Relaxed point defects in BaSr11Fe8O24 (P4mm)

Each is one defect in a periodic cell, named by the atoms that it adds and removes. Nearby atoms may have rearranged, and its site needn't be the most stable one. Unless it was free, the lattice is the bulk crystal's, which may come from another functional.

One interstitial O atom (Ba4Fe32O97Sr44, net moment 0.9 μB), relaxed in r2SCAN+U with the lattice free:
177
Lattice="-7.8126 0 0 0 7.8129 0 11.7189 11.7193 -40.2812" pbc="T T T"
O 5.861 11.718 -38.604
O 9.767 11.723 -38.604
O 3.904 13.672 -38.604
O 7.817 13.672 -38.604
O 5.861 15.625 -38.604
O 9.767 15.621 -38.603
O 3.908 17.578 -38.603
O 7.813 17.578 -38.603
Fe 3.906 11.72 -38.219
Fe 7.815 11.72 -38.219
Fe 3.906 15.624 -38.219
Fe 7.815 15.624 -38.219
Ba 5.861 13.672 -36.55
Ba 9.767 13.672 -36.511
Ba 5.861 17.578 -36.526
Ba 9.767 17.578 -36.549
O 3.902 11.726 -36.285
O 7.819 11.726 -36.285
O 3.902 15.617 -36.285
O 7.819 15.617 -36.285
O 5.861 13.672 -33.975
O 9.767 17.578 -33.983
O 5.861 17.578 -33.903
O 9.767 13.672 -33.815
Sr 3.906 11.725 -33.665
Sr 7.815 11.725 -33.665
Sr 3.906 15.618 -33.665
Sr 7.815 15.618 -33.665
Fe 1.954 9.765 -32.106
Fe 5.861 13.672 -32.09
Fe 5.861 9.766 -32.017
O 1.954 11.737 -31.912
Fe 1.954 13.672 -31.935
O 4.014 13.672 -31.862
O 7.707 13.672 -31.862
O 1.954 15.607 -31.912
O 3.887 9.765 -31.682
O 7.834 9.765 -31.682
O 5.861 11.741 -31.706
O 5.861 15.603 -31.707
O 1.954 13.672 -30.143
Sr 3.845 11.781 -29.999
Sr 7.876 11.781 -29.999
Sr 3.845 15.562 -29.999
Sr 7.876 15.562 -29.999
O 3.922 9.765 -28.364
O 7.799 9.765 -28.364
O 5.861 11.754 -28.339
O 5.861 15.59 -28.339
O 1.954 11.681 -28.231
O 3.983 13.672 -28.216
O 7.738 13.672 -28.216
O 1.954 15.662 -28.231
Fe 5.861 9.765 -27.984
Fe 1.954 13.672 -28.046
Fe 1.954 9.765 -27.927
Fe 5.861 13.672 -27.936
Sr 0.013 7.799 -26.378
Sr 3.895 7.799 -26.378
Sr 0.014 11.731 -26.378
Sr 3.895 11.731 -26.378
O 5.861 9.765 -26.095
O 1.954 13.672 -26.103
O 1.954 9.766 -26.04
O 5.861 13.672 -26.043
O 0.001 7.811 -23.926
O 3.908 7.811 -23.926
O 0.001 11.72 -23.926
O 3.908 11.72 -23.926
Sr 1.954 9.766 -23.593
Sr 5.861 9.765 -23.613
Sr 1.954 13.672 -23.623
Sr 5.861 13.672 -23.594
Fe 0.002 7.811 -22.038
Fe 3.907 7.811 -22.038
Fe 0.002 11.72 -22.038
Fe 3.907 11.72 -22.038
O 1.954 7.813 -21.682
O 5.861 7.813 -21.683
O 0.001 9.766 -21.683
O 3.908 9.766 -21.683
O 1.954 11.719 -21.682
O 5.861 11.718 -21.683
O 0.001 13.672 -21.681
O 3.908 13.672 -21.681
Sr -1.952 5.859 -19.994
Sr 1.954 5.859 -19.998
Sr -1.952 9.766 -19.997
Sr 1.954 9.766 -19.994
O 0.001 5.859 -18.308
O 3.907 5.859 -18.308
O -1.952 7.812 -18.309
O 1.954 7.812 -18.309
O 0.001 9.766 -18.309
O 3.907 9.766 -18.309
O -1.952 11.719 -18.309
O 1.954 11.719 -18.309
Fe 0.001 7.812 -17.951
Fe 3.907 7.812 -17.951
Fe 0.001 11.719 -17.951
Fe 3.907 11.719 -17.951
Sr -1.952 5.859 -16.389
Sr 1.954 5.859 -16.39
Sr -1.952 9.765 -16.389
Sr 1.954 9.766 -16.389
O 0.001 7.812 -16.063
O 3.907 7.812 -16.063
O 0.001 11.719 -16.063
O 3.907 11.719 -16.063
O -1.952 5.859 -13.931
O 1.954 5.859 -13.931
O -1.952 9.765 -13.931
O 1.954 9.765 -13.931
Sr 0.001 7.812 -13.605
Sr 3.907 7.812 -13.605
Sr 0.001 11.719 -13.605
Sr 3.907 11.719 -13.605
Fe -1.952 5.859 -12.043
Fe 1.954 5.859 -12.043
Fe -1.952 9.765 -12.043
Fe 1.954 9.765 -12.043
O -1.952 3.906 -11.685
O 1.954 3.906 -11.685
O -3.905 5.859 -11.685
O 0.001 5.859 -11.685
O -1.952 7.812 -11.685
O 1.954 7.812 -11.685
O -3.905 9.766 -11.685
O 0.001 9.766 -11.685
Sr -3.905 3.906 -9.998
Sr 0.001 3.906 -9.998
Sr -3.905 7.812 -9.998
Sr 0.001 7.812 -9.998
O -1.952 3.906 -8.311
O 1.954 3.906 -8.311
O -3.905 5.859 -8.311
O 0.001 5.859 -8.311
O -1.952 7.812 -8.311
O 1.954 7.812 -8.311
O -3.905 9.765 -8.311
O 0.001 9.765 -8.311
Fe -1.952 5.859 -7.954
Fe 1.954 5.859 -7.954
Fe -1.952 9.766 -7.954
Fe 1.954 9.765 -7.954
Sr -3.905 3.906 -6.392
Sr 0.001 3.906 -6.392
Sr -3.905 7.812 -6.392
Sr 0.001 7.812 -6.392
O -5.858 1.953 -6.065
O -1.952 1.953 -6.065
O -5.858 5.859 -6.065
O -1.952 5.859 -6.065
O -3.905 3.906 -3.934
O 0.001 3.906 -3.934
O -3.905 7.812 -3.934
O 0.001 7.812 -3.934
Sr -5.858 1.953 -3.607
Sr -1.952 1.953 -3.607
Sr -5.858 5.859 -3.607
Sr -1.952 5.859 -3.607
Fe -3.905 3.906 -2.046
Fe 0.001 3.906 -2.046
Fe -3.905 7.812 -2.046
Fe 0.001 7.812 -2.046
O -3.906 1.953 -1.688
O 0.001 1.953 -1.688
O -5.858 3.906 -1.688
O -1.952 3.906 -1.688
O -3.905 5.859 -1.688
O 0.001 5.859 -1.688
O -5.858 7.812 -1.688
O -1.952 7.812 -1.688
Sr -5.858 1.953 -0.001
Sr -1.952 1.953 0.001
Sr -5.858 5.859 0.002
Sr -1.952 5.859 -0.001
